Relaxed point defects in WTeSe (Pnma)

Each is one defect in a periodic cell, named by the atoms that it adds and removes. Nearby atoms may have rearranged, and its site needn't be the most stable one. Unless it was free, the lattice is the bulk crystal's, which may come from another functional.

One interstitial H atom (HSe24Te24W24, charge -1), loosely relaxed in r2SCAN+rVV10:
73
Lattice="0 0 11.7892 0 -10.2433 5.8946 14.0307 0 0" pbc="T T T"
Se 1.929 -2.569 2.381
Te 5.327 -2.569 2.377
W 10.516 -2.565 2.565
W 3.495 -4.389 3.271
W 3.499 -0.793 3.359
Se 12.124 -4.27 3.544
Se 12.12 -0.854 3.547
Te 8.648 -4.268 3.557
Te 8.645 -0.857 3.552
Te 1.676 -7.69 5.23
Se 5.039 -7.694 5.226
Te 1.638 -4.247 5.281
Se 5.067 -4.239 5.282
Te 1.603 -0.823 5.297
Se 5.11 -0.821 5.308
W 10.53 -7.68 5.509
W 10.534 -4.275 5.512
W 10.528 -0.853 5.513
W 3.497 -9.484 6.3
W 3.493 -5.954 6.272
W 3.486 -2.494 6.304
Se 8.926 -9.39 6.49
Te 12.395 -9.391 6.496
Se 8.922 -5.975 6.491
Te 12.406 -5.979 6.497
Se 8.926 -2.564 6.49
Te 12.398 -2.561 6.499
Se 1.872 -9.376 8.236
Te 5.396 -9.377 8.237
Se 1.889 -5.965 8.213
Te 5.379 -5.961 8.208
Se 1.86 -2.546 8.24
Te 5.397 -2.531 8.233
W 10.515 -9.393 8.459
W 10.516 -5.979 8.455
W 10.514 -2.563 8.458
W 3.502 -7.667 9.167
W 3.499 -4.243 9.159
W 3.497 -0.908 9.294
Te 8.644 -7.684 9.445
Se 12.119 -7.684 9.44
Te 8.644 -4.272 9.444
Se 12.117 -4.27 9.441
Te 8.646 -0.852 9.445
Se 12.12 -0.855 9.44
Te 1.635 -7.663 11.173
Se 5.064 -7.658 11.189
Te 1.659 -4.315 11.173
Se 5.043 -4.316 11.188
Te 1.565 -0.923 11.232
Se 5.158 -0.948 11.23
W 10.525 -7.686 11.406
W 10.521 -4.273 11.406
W 10.528 -0.862 11.406
W 3.481 -9.388 12.165
W 3.485 -2.574 12.178
W 3.482 -5.993 12.349
Se 8.919 -9.391 12.389
Te 12.403 -9.387 12.395
Se 8.92 -5.979 12.386
Te 12.394 -5.977 12.387
Se 8.919 -2.562 12.39
Te 12.398 -2.571 12.396
Se 1.657 -5.899 14.12
Te 5.558 -5.906 14.109
Se 1.93 -9.346 14.169
Te 5.317 -9.347 14.166
W 10.518 -9.391 14.352
W 10.514 -5.979 14.351
W 3.494 -7.395 14.923
Te 8.645 -7.687 15.341
Se 12.124 -7.68 15.333
H 3.453 -9.614 16.268

One interstitial H atom (HSe48Te48W48, charge +1), relaxed in r2SCAN+rVV10:
145
Lattice="0 10.2433 11.7892 0 10.2433 -11.7892 -14.0307 10.2433 0" pbc="T T T"
W -10.528 17.944 -11.41
Te -1.637 11.095 -11.167
Te -8.647 17.938 -9.451
Se -12.124 17.941 -9.445
W -3.512 11.096 -9.205
W -3.512 14.51 -9.206
W -10.517 16.234 -8.465
W -10.519 19.646 -8.462
Se -1.909 9.388 -8.224
Te -5.379 12.802 -8.219
Se -1.909 12.803 -8.225
Te -5.378 16.217 -8.219
H -10.569 21.349 -7.481
Se -8.92 12.809 -6.504
Te -12.398 16.214 -6.507
Se -8.923 16.218 -6.5
Te -12.416 19.615 -6.486
Se -8.898 19.607 -6.485
Te -12.415 23.078 -6.487
W -3.503 9.388 -6.259
W -3.502 12.803 -6.259
W -3.502 16.219 -6.259
W -10.527 14.513 -5.521
W -10.528 17.921 -5.514
W -10.523 21.346 -5.523
Te -1.638 7.68 -5.27
Se -5.105 11.096 -5.278
Te -1.638 11.094 -5.271
Se -5.105 14.511 -5.277
Te -1.639 14.512 -5.271
Se -5.106 17.925 -5.277
Te -8.643 11.105 -3.566
Se -12.122 14.514 -3.556
Te -8.644 14.515 -3.563
Te -8.646 17.924 -3.553
Se -12.118 21.347 -3.558
Te -8.639 21.347 -3.562
Se -12.12 17.925 -3.546
Se -12.121 24.769 -3.547
W -3.513 7.682 -3.31
W -3.513 11.096 -3.31
W -3.513 14.51 -3.31
W -3.513 17.925 -3.311
W -10.515 12.809 -2.578
W -10.515 16.217 -2.57
W -10.513 19.638 -2.58
W -10.513 23.056 -2.582
Te -5.379 5.974 -2.323
Se -1.909 5.975 -2.329
Te -5.378 9.39 -2.323
Se -1.909 9.389 -2.33
Te -5.379 12.803 -2.324
Se -1.909 12.803 -2.33
Te -5.379 16.217 -2.323
Se -1.909 16.218 -2.329
Te -5.378 19.633 -2.324
Se -1.909 19.632 -2.33
Se -8.921 9.397 -0.615
Te -12.398 12.813 -0.624
Se -8.92 12.811 -0.614
Te -12.396 16.221 -0.609
Se -8.922 16.218 -0.604
Te -12.394 19.638 -0.614
Se -8.923 19.638 -0.609
Te -12.393 23.055 -0.617
Se -8.923 23.056 -0.609
Te -12.396 26.475 -0.61
W -3.501 5.974 -0.363
W -3.501 9.389 -0.363
W -3.501 12.803 -0.364
W -3.502 16.217 -0.363
W -3.502 19.632 -0.364
W -10.528 11.104 0.363
W -10.527 14.508 0.378
W -10.526 17.927 0.372
W -10.526 21.347 0.369
W -10.526 24.767 0.371
Se -5.105 4.267 0.617
Te -1.636 4.266 0.623
Se -5.105 7.681 0.618
Te -1.635 7.682 0.624
Se -5.104 11.096 0.617
Te -1.634 11.095 0.623
Se -5.105 14.51 0.617
Te -1.635 14.509 0.623
Se -5.106 17.925 0.617
Te -1.637 17.925 0.624
Se -5.105 21.339 0.617
Se -12.151 11.104 2.303
Te -8.632 11.104 2.307
Se -12.123 14.511 2.343
Te -8.645 14.514 2.338
Se -12.118 17.929 2.339
Te -8.647 17.93 2.334
Se -12.118 21.347 2.338
Te -8.647 21.347 2.332
Se -12.118 24.765 2.338
Te -8.648 24.767 2.333
W -3.511 7.682 2.584
W -3.51 11.096 2.583
W -3.512 14.51 2.583
W -3.513 17.925 2.584
W -10.519 12.805 3.326
W -10.517 16.217 3.324
W -10.515 19.637 3.32
W -10.515 23.056 3.32
Se -1.908 5.974 3.565
Te -5.376 9.388 3.571
Se -1.908 9.388 3.565
Te -5.376 12.802 3.57
Se -1.908 12.803 3.565
Te -5.378 16.217 3.569
Se -1.909 16.217 3.564
Te -5.379 19.631 3.57
Se -8.899 12.842 5.303
Te -12.399 16.235 5.281
Se -8.921 16.232 5.288
Te -12.397 19.644 5.278
Se -8.921 19.641 5.285
Te -12.397 23.051 5.278
W -3.501 9.389 5.531
W -3.501 12.803 5.531
W -3.503 16.217 5.53
W -10.528 14.529 6.275
W -10.527 17.936 6.267
W -10.526 21.347 6.266
Te -1.636 7.681 6.518
Se -5.105 11.096 6.512
Te -1.635 11.094 6.518
Se -5.105 14.51 6.512
Te -1.637 14.51 6.518
Se -5.106 17.924 6.512
Te -8.645 14.528 8.237
Se -12.122 17.936 8.232
Te -8.645 17.937 8.225
Se -12.122 21.347 8.23
W -3.512 11.096 8.478
W -3.513 14.511 8.478
W -10.516 16.234 9.217
W -10.515 19.641 9.21
Te -5.379 12.803 9.465
Se -1.909 12.803 9.459
Se -8.924 16.234 11.185
Te -12.398 19.639 11.166
W -3.502 12.803 11.425

One interstitial H atom (HSe48Te48W48, atomic moments summing to 0.9 μB), loosely relaxed in r2SCAN+rVV10:
145
Lattice="0 10.2433 11.7892 0 10.2433 -11.7892 -14.0307 10.2433 0" pbc="T T T"
W -10.539 17.902 -11.382
Te -1.638 11.096 -11.166
Se -12.134 17.922 -9.417
Te -8.658 17.919 -9.422
W -3.514 11.095 -9.204
W -3.513 14.51 -9.205
W -10.527 16.213 -8.455
W -10.524 19.642 -8.459
Se -1.911 9.388 -8.222
Te -5.381 12.803 -8.218
Se -1.909 12.803 -8.224
Te -5.38 16.216 -8.218
Se -8.935 12.819 -6.477
Te -12.4 16.229 -6.493
Se -8.939 16.228 -6.486
Te -12.404 19.645 -6.497
Se -8.929 19.644 -6.492
Te -12.399 23.057 -6.501
W -3.505 9.389 -6.257
W -3.502 12.803 -6.258
W -3.502 16.218 -6.258
W -10.542 14.53 -5.477
W -10.537 17.943 -5.511
W -10.536 21.348 -5.511
Te -1.638 7.681 -5.27
Se -5.109 11.097 -5.276
Te -1.637 11.094 -5.27
Se -5.106 14.51 -5.277
Te -1.637 14.51 -5.271
Se -5.107 17.924 -5.276
Se -12.209 14.581 -3.566
Te -8.592 14.569 -3.578
Te -8.68 11.114 -3.524
Se -12.124 17.943 -3.54
Te -8.666 17.943 -3.546
Se -12.131 21.352 -3.545
Te -8.657 21.351 -3.549
Se -12.129 24.76 -3.538
W -3.515 7.682 -3.309
W -3.514 11.098 -3.31
W -3.514 14.51 -3.31
W -3.513 17.925 -3.309
W -10.525 12.976 -2.651
W -10.525 16.213 -2.581
W -10.527 19.654 -2.555
W -10.525 23.053 -2.556
Te -5.381 5.973 -2.323
Se -1.909 5.975 -2.33
Te -5.38 9.392 -2.323
Se -1.91 9.389 -2.329
Te -5.383 12.804 -2.322
Se -1.909 12.804 -2.329
Te -5.38 16.219 -2.321
Se -1.909 16.217 -2.328
Te -5.38 19.633 -2.323
Se -1.91 19.633 -2.329
H -10.569 10.958 -1.488
Te -12.385 12.804 -0.612
Se -8.951 12.806 -0.61
Te -12.404 16.227 -0.606
Se -8.933 16.227 -0.602
Te -12.405 19.638 -0.596
Se -8.93 19.639 -0.591
Te -12.403 23.041 -0.596
Se -8.931 23.043 -0.589
Te -12.404 26.44 -0.591
Se -8.934 26.443 -0.584
Se -8.878 9.311 -0.549
W -3.502 5.973 -0.363
W -3.502 9.388 -0.363
W -3.502 12.803 -0.363
W -3.502 16.216 -0.361
W -3.503 19.631 -0.362
W -10.53 11.02 0.397
W -10.536 14.531 0.384
W -10.536 17.932 0.384
W -10.537 21.34 0.396
W -10.537 24.742 0.4
Se -5.107 4.267 0.618
Te -1.634 4.265 0.622
Se -5.107 7.681 0.618
Te -1.636 7.681 0.625
Se -5.106 11.096 0.618
Te -1.636 11.095 0.625
Se -5.108 14.509 0.619
Te -1.636 14.508 0.626
Se -5.107 17.924 0.619
Te -1.64 17.922 0.628
Se -5.107 21.339 0.618
Se -12.138 11.1 2.349
Te -8.645 11.097 2.347
Se -12.13 14.514 2.346
Te -8.656 14.516 2.339
Se -12.127 17.929 2.356
Te -8.66 17.93 2.35
Se -12.128 21.341 2.365
Te -8.661 21.342 2.36
Se -12.137 24.751 2.362
Te -8.655 24.752 2.357
W -3.513 7.681 2.585
W -3.514 11.095 2.585
W -3.515 14.51 2.585
W -3.516 17.924 2.587
W -10.523 12.803 3.32
W -10.525 16.219 3.335
W -10.526 19.632 3.348
W -10.527 23.055 3.345
Se -1.908 5.974 3.565
Te -5.38 9.387 3.572
Se -1.909 9.388 3.566
Te -5.381 12.802 3.572
Se -1.91 12.803 3.566
Te -5.383 16.217 3.571
Se -1.91 16.217 3.566
Te -5.383 19.632 3.572
Se -8.935 12.814 5.294
Te -12.399 16.228 5.299
Se -8.936 16.231 5.306
Te -12.404 19.644 5.309
Se -8.931 19.643 5.317
Te -12.405 23.059 5.306
W -3.503 9.388 5.532
W -3.505 12.802 5.532
W -3.506 16.219 5.531
W -10.536 14.52 6.285
W -10.538 17.938 6.302
W -10.536 21.356 6.281
Te -1.636 7.681 6.519
Se -5.108 11.095 6.513
Te -1.635 11.095 6.519
Se -5.108 14.51 6.513
Te -1.64 14.51 6.515
Se -5.109 17.925 6.514
Te -8.659 14.519 8.246
Se -12.142 17.929 8.262
Te -8.653 17.932 8.256
Se -12.114 21.363 8.265
W -3.514 11.097 8.479
W -3.513 14.51 8.479
W -10.527 16.226 9.237
W -10.528 19.593 9.303
Te -5.382 12.804 9.465
Se -1.908 12.804 9.459
Te -12.452 19.575 11.237
W -3.503 12.804 11.424
